Relaxed crystal structures

W4SeS7 (P63mc), relaxed in r2SCAN:
{"group": "P6_3mc", "cell": {"a": 6.392, "c": 13.197}, "sites": [["W", "2b", "1/3", "2/3", 0.75], ["W", "6c", 0.1655, 0.8345, 0.2502], ["Se", "2b", "1/3", "2/3", 0.3804], ["S", "2b", "1/3", "2/3", 0.1343], ["S", "6c", 0.8332, 0.1668, 0.3677], ["S", "6c", 0.8333, 0.1667, 0.1322]]}

Mo4SeS7 (P63mc), relaxed in r2SCAN:
{"group": "P6_3mc", "cell": {"a": 6.4, "c": 13.11}, "sites": [["Mo", "2b", "1/3", "2/3", 0.75], ["Mo", "6c", 0.1654, 0.8346, 0.2503], ["Se", "2b", "1/3", "2/3", 0.3807], ["S", "2b", "1/3", "2/3", 0.1341], ["S", "6c", 0.8332, 0.1668, 0.368], ["S", "6c", 0.8333, 0.1667, 0.1319]]}

Zr4SeS7 (P3m1), relaxed in r2SCAN:
{"group": "P3m1", "cell": {"a": 7.411, "c": 6.167}, "sites": [["Zr", "1a", 0, 0, 0.5], ["Zr", "3d", 0.4989, 0.5011, 0.4967], ["Se", "1c", "2/3", "1/3", 0.7599], ["S", "3d", 0.1667, 0.8333, 0.7301], ["S", "1b", "1/3", "2/3", 0.2646], ["S", "3d", 0.833, 0.167, 0.2675]]}

Ru4SeS7 (R3), relaxed in r2SCAN:
{"group": "R3", "cell": {"a": 8.053, "c": 9.772}, "sites": [["Ru", "3a", 0, 0, 0], ["Ru", "9b", 0.1698, 0.3394, 0.3318], ["Se", "3a", 0, 0, 0.3832], ["S", "3a", 0, 0, 0.6162], ["S", "9b", 0.908, 0.3169, 0.2037], ["S", "9b", 0.091, 0.6848, 0.7948]]}

Os4SeS7 (R3), relaxed in r2SCAN:
{"group": "R3", "cell": {"a": 8.073, "c": 9.767}, "sites": [["Os", "3a", 0, 0, 0], ["Os", "9b", 0.1699, 0.3397, 0.3315], ["Se", "3a", 0, 0, 0.381], ["S", "3a", 0, 0, 0.6178], ["S", "9b", 0.9102, 0.3216, 0.2047], ["S", "9b", 0.0888, 0.6803, 0.7934]]}

Y4MgS7 (C2/m), relaxed in r2SCAN:
{"group": "C2/m", "cell": {"a": 12.571, "b": 3.826, "c": 11.559, "beta": 104.81}, "sites": [["Y", "4i", 0.3007, 0, 0.1729], ["Y", "4i", 0.1117, 0, 0.4122], ["Mg", "2a", 0, 0, 0], ["S", "4i", 0.347, 0, 0.9494], ["S", "4i", 0.2572, 0, 0.6444], ["S", "4i", 0.0391, 0, 0.7954], ["S", "2d", 0, 0.5, 0.5]]}

Ru4SeS7 (R-3), relaxed in r2SCAN:
{"group": "R-3", "cell": {"a": 8.055, "c": 19.542}, "sites": [["Ru", "6c", 0, 0, 0.25], ["Ru", "18f", 0.1695, 0.3395, 0.0844], ["Se", "6c", 0, 0, 0.0603], ["S", "6c", 0, 0, 0.444], ["S", "18f", 0.0898, 0.6821, 0.8524], ["S", "18f", 0.093, 0.6855, 0.352]]}

Ru4SeS7 (Pm), relaxed in r2SCAN:
{"group": "Pm", "cell": {"a": 4.612, "b": 7.204, "c": 5.694, "beta": 89.43}, "sites": [["Ru", "1a", -0.0069, 0, -0.0072], ["Ru", "1b", 0, 0.5, 0], ["Ru", "2c", 0.5032, 0.2545, 0.5018], ["Se", "1a", 0.1962, 0, 0.3794], ["S", "1a", 0.7893, 0, 0.6217], ["S", "1b", 0.2009, 0.5, 0.3817], ["S", "1b", 0.8076, 0.5, 0.62], ["S", "2c", 0.6968, 0.2507, 0.1171], ["S", "2c", 0.3002, 0.2516, 0.8806]]}
